Relaxed structures from a DFT study of a vacancy of O at the 180° domain wall on (100) in polar orthorhombic (Pca21) HfO2

They can include metastable forms and reference structures, such as a clean host or a free molecule. Learned potentials proposed many of the starting structures, and made any amorphous part.

The defect with the wall at one place (Hf64O127, charge +2), relaxed in r2SCAN+rVV10:
191
Lattice="5.0433 5.0175 0 -5.0433 5.0175 0 -0.0796 -0.0986 41.7542" pbc="T T T"
Hf -4.935 4.919 0.153
Hf 0.108 4.919 0.153
O -2.772 5.772 0.602
O 2.271 5.772 0.602
O -1.224 3.398 1.25
O -1.224 8.416 1.251
O 1.297 3.588 1.355
O 1.297 8.606 1.355
O -0.451 0.779 1.943
O -0.451 5.797 1.944
Hf -2.381 4.883 2.411
Hf 2.662 4.883 2.411
Hf 0.092 2.559 2.749
Hf 0.092 7.577 2.75
O -3.057 6.618 3.241
O 1.986 6.618 3.241
O -1.141 3.937 3.842
O 3.902 3.937 3.843
O -3.667 3.924 3.973
O 1.376 3.925 3.97
O -0.562 1.585 4.527
O -0.562 6.603 4.527
Hf -2.404 2.558 5.003
Hf -2.404 7.576 5.003
Hf -4.923 4.886 5.349
Hf 0.12 4.886 5.348
O -3.083 5.871 5.886
O 1.958 5.872 5.887
O -1.141 3.521 6.433
O -1.14 8.537 6.437
O 1.384 3.518 6.587
O 1.385 8.539 6.593
O -0.559 0.849 7.141
O -0.559 5.868 7.142
Hf -2.394 4.898 7.609
Hf 2.648 4.898 7.609
Hf 0.121 2.564 7.948
Hf 0.123 7.582 7.952
O -3.086 6.596 8.511
O 1.962 6.598 8.513
O -1.134 3.931 9.04
O 3.911 3.935 9.049
O -3.653 3.933 9.217
O 1.389 3.943 9.199
O -0.558 1.588 9.758
O -0.562 6.61 9.755
Hf -2.388 2.563 10.219
Hf -2.392 7.581 10.211
Hf 0.125 4.9 10.549
Hf -4.913 4.894 10.56
O -3.082 5.886 11.129
O 1.952 5.894 11.134
O -1.131 3.547 11.645
O -1.129 8.548 11.668
O 1.391 3.525 11.806
O 1.395 8.561 11.87
O -0.571 0.865 12.364
O -0.556 5.887 12.378
Hf -2.38 4.927 12.833
Hf 2.652 4.902 12.81
Hf 0.127 2.568 13.137
Hf 0.123 7.599 13.193
O -3.097 6.612 13.732
O 1.948 6.578 13.765
O -1.131 3.915 14.242
O 3.911 3.958 14.293
O 1.389 3.967 14.415
O -3.66 3.897 14.569
O -0.557 1.579 14.988
O -0.606 6.618 14.988
Hf -2.348 2.514 15.43
Hf 2.623 2.603 15.424
Hf 0.105 4.897 15.73
Hf -4.941 4.893 15.853
O -3.138 5.934 16.321
O 1.879 5.979 16.457
O -1.206 3.601 16.849
O -1.214 8.577 16.927
O 1.328 3.586 17.035
O -3.783 3.732 17.419
O -0.562 5.882 17.547
O -0.687 0.948 17.628
Hf -2.366 5.067 18.006
Hf 2.588 4.934 18.1
Hf 0.043 2.636 18.39
Hf 0.001 7.522 18.458
O -3.124 6.699 18.889
O 1.827 6.722 19.138
O -1.444 3.901 19.517
O -1.057 8.973 19.54
O 1.299 4.054 19.64
O -0.674 6.536 20.236
O -0.342 1.808 20.284
Hf 2.499 2.513 20.747
Hf -2.357 2.449 20.829
Hf -0.04 4.78 21.034
Hf 4.928 4.996 21.209
O -3.011 5.684 21.363
O 2.89 5.653 21.532
O 1.155 8.354 21.912
O 1.18 3.321 22.189
O -1.344 3.703 22.24
O -1.333 8.491 22.231
O 0.496 5.78 22.704
O 0.19 0.67 23.041
Hf -2.786 4.862 23.34
Hf 2.405 4.789 23.394
Hf -0.125 7.478 23.644
Hf -0.172 2.559 23.758
O -2.026 6.55 24.02
O 2.942 6.626 24.082
O -3.947 3.861 24.673
O 1.103 3.927 24.752
O 3.635 3.837 24.854
O -1.432 3.881 24.861
O 0.536 1.562 25.42
O 0.484 6.545 25.377
Hf 2.371 2.529 25.98
Hf 2.346 7.532 25.957
Hf -0.164 4.848 26.317
Hf 4.88 4.852 26.301
O -2.009 5.821 26.735
O 3.041 5.811 26.724
O 1.112 3.465 27.332
O 1.096 8.495 27.3
O -1.422 3.482 27.471
O -1.415 8.506 27.472
O 0.517 0.807 28.004
O 0.536 5.838 27.997
Hf -2.68 4.848 28.57
Hf 2.371 4.849 28.576
Hf -0.155 2.517 28.915
Hf -0.155 7.534 28.915
O -1.992 6.564 29.363
O 3.05 6.566 29.366
O -3.935 3.896 29.923
O 1.108 3.903 29.931
O -1.412 3.89 30.083
O 3.632 3.888 30.085
O 0.54 1.541 30.616
O 0.537 6.559 30.617
Hf -2.669 2.528 31.178
Hf 2.374 2.528 31.179
Hf -0.148 4.859 31.519
Hf 4.895 4.86 31.519
O -1.984 5.834 31.986
O 3.06 5.834 31.985
O 1.115 3.484 32.542
O 1.115 8.503 32.54
O -1.405 3.49 32.697
O -1.405 8.508 32.698
O 0.542 0.824 33.235
O 0.543 5.842 33.235
Hf -2.661 4.861 33.781
Hf 2.382 4.861 33.782
Hf -0.142 2.529 34.123
Hf -0.142 7.546 34.123
O -1.979 6.575 34.602
O 3.064 6.575 34.602
O -3.921 3.905 35.154
O 1.122 3.905 35.155
O -1.397 3.906 35.307
O 3.646 3.906 35.307
O 0.546 1.556 35.859
O 0.546 6.573 35.859
Hf -2.657 2.538 36.382
Hf 2.386 2.538 36.383
Hf -0.132 4.866 36.728
Hf -0.132 9.883 36.727
O -1.973 5.841 37.216
O 3.07 5.841 37.216
O 1.132 3.501 37.771
O 1.131 8.519 37.771
O -1.395 3.487 37.899
O -1.395 8.504 37.899
O 0.522 0.806 38.502
O 0.522 5.824 38.503
Hf -2.628 4.866 38.981
Hf 2.415 4.867 38.981
Hf -0.153 2.542 39.319
Hf -0.153 7.56 39.319
O -2.082 6.644 39.8
O 2.962 6.644 39.8
O -3.834 3.838 40.386
O 1.21 3.838 40.386
O -1.314 4.025 40.492
O 3.729 4.025 40.492
O 0.243 1.655 41.14
O 0.242 6.673 41.14
Hf -2.644 2.507 41.577
Hf 2.399 2.507 41.577

The defect with the wall at one place (Hf64O127, charge +2), relaxed in r2SCAN+rVV10:
191
Lattice="5.0433 5.0175 0 -5.0433 5.0175 0 -0.0796 -0.0986 41.7542" pbc="T T T"
Hf -4.935 4.921 0.154
Hf 0.108 4.921 0.154
O -2.774 5.774 0.602
O 2.269 5.774 0.602
O -1.224 3.4 1.25
O -1.224 8.418 1.25
O 1.297 3.59 1.355
O 1.297 8.608 1.356
O -0.452 0.782 1.943
O -0.452 5.799 1.943
Hf -2.381 4.884 2.413
Hf 2.662 4.884 2.413
Hf 0.092 2.561 2.752
Hf 0.092 7.578 2.752
O -3.058 6.619 3.242
O 1.986 6.619 3.242
O -1.141 3.938 3.843
O 3.902 3.938 3.844
O -3.668 3.925 3.974
O 1.375 3.926 3.973
O -0.562 1.585 4.528
O -0.562 6.603 4.528
Hf -2.404 2.559 5.006
Hf -2.404 7.576 5.006
Hf -4.923 4.887 5.353
Hf 0.12 4.886 5.352
O -3.083 5.871 5.888
O 1.958 5.872 5.889
O -1.141 3.521 6.436
O -1.14 8.537 6.439
O 1.384 3.519 6.591
O 1.384 8.538 6.595
O -0.559 0.85 7.144
O -0.559 5.868 7.144
Hf -2.394 4.897 7.613
Hf 2.648 4.897 7.613
Hf 0.122 2.564 7.954
Hf 0.123 7.581 7.956
O -3.085 6.596 8.515
O 1.962 6.597 8.516
O -1.134 3.931 9.045
O 3.911 3.934 9.051
O -3.652 3.933 9.218
O 1.389 3.941 9.205
O -0.558 1.587 9.762
O -0.56 6.609 9.759
Hf -2.388 2.563 10.224
Hf -2.391 7.58 10.218
Hf -4.913 4.893 10.564
Hf 0.126 4.898 10.557
O -3.082 5.885 11.135
O 1.954 5.893 11.14
O -1.131 3.543 11.653
O -1.128 8.547 11.672
O 1.393 3.525 11.813
O 1.395 8.556 11.865
O -0.566 0.862 12.368
O -0.555 5.883 12.384
Hf -2.383 4.921 12.839
Hf 2.656 4.901 12.818
Hf 0.128 2.566 13.146
Hf 0.126 7.594 13.196
O -3.094 6.607 13.743
O 1.953 6.581 13.772
O -1.128 3.918 14.255
O 3.917 3.954 14.298
O 1.395 3.961 14.423
O -3.651 3.908 14.55
O -0.56 1.584 14.986
O -0.591 6.614 14.997
Hf -2.356 2.524 15.441
Hf -2.411 7.613 15.434
Hf 0.115 4.885 15.74
Hf -4.934 4.902 15.845
O -3.121 5.937 16.341
O 1.889 5.956 16.449
O -1.179 3.579 16.863
O -1.203 8.575 16.937
O 1.341 3.562 17.058
O -3.75 3.704 17.345
O -0.564 5.882 17.548
O -0.673 0.936 17.603
Hf -2.349 5.034 18.014
Hf 2.605 4.942 18.101
Hf 0.041 2.618 18.419
Hf 0.032 7.525 18.428
O -3.191 6.571 18.993
O 1.859 6.76 19.082
O -1.391 3.914 19.545
O 1.335 3.955 19.634
O -1.001 8.99 19.561
O -0.673 6.553 20.202
O -0.525 1.619 20.251
Hf -2.472 7.564 20.756
Hf -2.33 2.383 20.871
Hf 0.042 4.856 21.083
Hf -5.038 4.94 21.236
O 1.984 5.694 21.538
O -3.136 5.787 21.533
O 1.278 8.451 22.026
O 1.288 3.433 22.239
O -1.2 3.528 22.174
O -1.238 8.53 22.177
O -0.586 0.827 22.906
O -0.484 5.793 22.864
Hf 2.525 4.837 23.41
Hf -2.452 4.884 23.36
Hf 0.098 2.594 23.735
Hf 0.084 7.564 23.684
O -2.788 6.721 24.044
O 2.155 6.737 23.997
O -3.848 4.117 24.71
O -1.321 3.776 24.8
O 3.728 3.788 24.801
O 1.19 4.107 24.812
O 0.25 1.681 25.523
O 0.182 6.71 25.515
Hf 2.368 2.539 25.992
Hf 2.333 7.562 25.962
Hf -0.161 4.874 26.332
Hf 4.894 4.874 26.298
O 2.943 5.79 26.646
O -2.106 5.773 26.684
O 1.113 8.484 27.324
O 1.118 3.457 27.354
O -1.413 3.503 27.453
O -1.406 8.534 27.457
O 0.485 0.789 28.028
O 0.503 5.821 28.023
Hf -2.686 4.85 28.572
Hf 2.364 4.851 28.57
Hf -0.155 2.526 28.909
Hf -0.157 7.549 28.913
O -2.009 6.582 29.336
O 3.031 6.583 29.335
O -3.937 3.907 29.932
O 1.11 3.914 29.936
O -1.412 3.895 30.075
O 3.631 3.896 30.076
O 0.53 1.555 30.617
O 0.525 6.574 30.617
Hf -2.672 2.534 31.173
Hf 2.371 2.536 31.174
Hf -0.149 4.865 31.516
Hf 4.894 4.866 31.518
O -1.99 5.837 31.974
O 3.054 5.837 31.974
O 1.116 3.488 32.541
O 1.116 8.507 32.539
O -1.405 3.496 32.691
O -1.405 8.514 32.692
O 0.538 0.828 33.233
O 0.539 5.845 33.232
Hf -2.662 4.866 33.778
Hf 2.381 4.866 33.779
Hf -0.143 2.534 34.121
Hf -0.143 7.551 34.121
O -1.981 6.58 34.596
O 3.062 6.58 34.596
O -3.921 3.911 35.151
O 1.122 3.911 35.152
O -1.397 3.911 35.303
O 3.646 3.91 35.303
O 0.545 1.561 35.856
O 0.544 6.579 35.855
Hf -2.658 2.543 36.381
Hf 2.386 2.543 36.381
Hf -0.132 4.87 36.727
Hf 4.911 4.87 36.727
O -1.975 5.845 37.213
O 3.068 5.845 37.213
O 1.131 3.505 37.769
O 1.131 8.522 37.769
O -1.395 3.491 37.897
O -1.395 8.509 37.897
O 0.521 0.809 38.5
O 0.521 5.827 38.5
Hf -2.629 4.87 38.98
Hf 2.415 4.87 38.981
Hf -0.154 2.546 39.32
Hf -0.154 7.563 39.32
O -2.083 6.647 39.798
O 2.961 6.647 39.798
O -3.834 3.841 40.385
O 1.209 3.841 40.385
O -1.314 4.028 40.491
O 3.729 4.028 40.491
O 0.242 1.657 41.139
O 0.241 6.675 41.139
Hf -2.645 2.51 41.578
Hf 2.399 2.51 41.578

The defect with the wall at one place (Hf64O127, charge +2), relaxed in r2SCAN+rVV10:
191
Lattice="5.0433 5.0175 0 -5.0433 5.0175 0 -0.0796 -0.0986 41.7542" pbc="T T T"
Hf -4.932 4.925 0.154
Hf 0.111 4.925 0.154
O -2.772 5.777 0.602
O 2.271 5.777 0.602
O -1.221 3.403 1.249
O -1.221 8.42 1.25
O 1.299 3.593 1.355
O 1.299 8.61 1.355
O -0.45 0.784 1.943
O -0.45 5.801 1.943
Hf -2.379 4.886 2.413
Hf 2.664 4.886 2.413
Hf 0.094 2.563 2.751
Hf 0.094 7.58 2.752
O -3.057 6.62 3.242
O 1.987 6.62 3.242
O -1.14 3.939 3.843
O 3.903 3.939 3.844
O -3.666 3.926 3.974
O 1.377 3.926 3.973
O -0.561 1.586 4.528
O -0.561 6.603 4.528
Hf -2.403 2.558 5.006
Hf -2.403 7.576 5.006
Hf -4.922 4.887 5.353
Hf 0.121 4.887 5.352
O -3.083 5.871 5.888
O 1.959 5.872 5.889
O -1.14 3.52 6.436
O -1.14 8.537 6.438
O 1.384 3.518 6.591
O 1.385 8.538 6.595
O -0.559 0.849 7.144
O -0.559 5.867 7.144
Hf -2.394 4.896 7.614
Hf 2.648 4.896 7.614
Hf 0.122 2.563 7.954
Hf 0.123 7.58 7.956
O -3.086 6.594 8.515
O 1.961 6.595 8.516
O -1.134 3.929 9.045
O 3.91 3.931 9.051
O -3.653 3.931 9.219
O 1.389 3.939 9.206
O -0.558 1.585 9.762
O -0.561 6.606 9.759
Hf -2.389 2.559 10.224
Hf -2.392 7.577 10.218
Hf -4.914 4.89 10.565
Hf 0.125 4.896 10.557
O -3.083 5.881 11.136
O 1.953 5.889 11.141
O -1.132 3.54 11.653
O -1.13 8.543 11.672
O 1.392 3.521 11.814
O 1.394 8.552 11.866
O -0.568 0.858 12.368
O -0.557 5.879 12.384
Hf -2.385 4.916 12.84
Hf 2.654 4.897 12.819
Hf 0.126 2.562 13.147
Hf 0.124 7.59 13.197
O -3.097 6.601 13.744
O 1.949 6.574 13.774
O -1.132 3.912 14.255
O 3.914 3.949 14.299
O 1.392 3.955 14.426
O -3.653 3.902 14.551
O -0.564 1.578 14.985
O -0.595 6.608 14.996
Hf -2.359 2.518 15.443
Hf -2.414 7.607 15.435
Hf 0.111 4.879 15.74
Hf -4.937 4.897 15.846
O -3.126 5.932 16.344
O 1.881 5.953 16.454
O -1.184 3.573 16.865
O -1.207 8.568 16.938
O 1.337 3.557 17.063
O -3.752 3.698 17.347
O -0.571 5.874 17.544
O -0.682 0.932 17.595
Hf -2.353 5.028 18.018
Hf 2.601 4.936 18.102
Hf 0.032 2.611 18.419
Hf 0.03 7.514 18.426
O -3.208 6.559 18.996
O 1.851 6.749 19.093
O -1.405 3.904 19.554
O 1.327 3.948 19.644
O -1 8.983 19.56
O -0.547 1.594 20.229
O -0.694 6.538 20.181
Hf -2.486 7.55 20.757
Hf -2.325 2.358 20.884
Hf 0.021 4.851 21.092
Hf 0.001 9.939 21.23
O -3.166 5.799 21.548
O 1.909 5.718 21.578
O 1.293 8.469 22.08
O -1.196 3.499 22.184
O -1.237 8.501 22.173
O 1.285 3.437 22.262
O -0.7 0.859 22.823
O -0.609 5.831 22.819
Hf 2.522 4.798 23.417
Hf -2.459 4.857 23.373
Hf 0.053 7.533 23.72
Hf 0.056 2.549 23.761
O -3.101 6.603 24.146
O 1.932 6.612 24.121
O -3.75 3.932 24.785
O -1.222 3.897 24.756
O 3.823 3.882 24.75
O 1.285 3.911 24.868
O -0.522 1.584 25.502
O -0.507 6.613 25.488
Hf -2.482 2.515 25.979
Hf -2.468 7.53 26
Hf -4.945 4.831 26.314
Hf 0.077 4.841 26.338
O -2.822 5.678 26.649
O 2.191 5.691 26.65
O 1.21 3.283 27.409
O -1.313 3.601 27.404
O 1.207 8.3 27.387
O -1.307 8.635 27.401
O 0.223 0.684 28.136
O 0.203 5.704 28.152
Hf -2.684 4.848 28.589
Hf 2.355 4.848 28.587
Hf -0.142 2.521 28.92
Hf -0.144 7.547 28.923
O -2.099 6.635 29.284
O 2.945 6.63 29.286
O -3.918 3.939 29.961
O 1.125 3.941 29.966
O -1.397 3.888 30.068
O 3.646 3.89 30.067
O 0.503 1.587 30.645
O 0.501 6.609 30.646
Hf -2.672 2.548 31.175
Hf 2.37 2.549 31.176
Hf -0.144 4.871 31.518
Hf 4.899 4.871 31.519
O -2.002 5.835 31.953
O 3.043 5.835 31.954
O 1.121 3.493 32.553
O 1.121 8.511 32.551
O -1.4 3.505 32.689
O -1.4 8.522 32.688
O 0.535 0.83 33.238
O 0.535 5.847 33.237
Hf -2.66 4.872 33.777
Hf 2.383 4.872 33.777
Hf -0.138 2.542 34.122
Hf -0.138 7.56 34.122
O -1.982 6.59 34.589
O 3.061 6.59 34.59
O -3.916 3.92 35.155
O 1.128 3.92 35.156
O -1.393 3.918 35.301
O 3.651 3.918 35.301
O 0.546 1.57 35.857
O 0.546 6.588 35.857
Hf -2.654 2.549 36.38
Hf 2.39 2.549 36.38
Hf -0.128 4.877 36.727
Hf 4.915 4.876 36.727
O -1.972 5.85 37.211
O 3.071 5.85 37.211
O 1.136 3.51 37.769
O 1.136 8.527 37.769
O -1.391 3.497 37.895
O -1.391 8.514 37.895
O 0.524 0.814 38.5
O 0.524 5.832 38.5
Hf -2.625 4.874 38.98
Hf 2.418 4.874 38.98
Hf -0.15 2.551 39.319
Hf -0.151 7.568 39.319
O -2.079 6.651 39.797
O 2.964 6.651 39.797
O -3.83 3.845 40.385
O 1.213 3.845 40.385
O -1.311 4.033 40.49
O 3.733 4.033 40.49
O 0.245 1.661 41.138
O 0.244 6.679 41.138
Hf -2.642 2.512 41.578
Hf 2.401 2.512 41.578
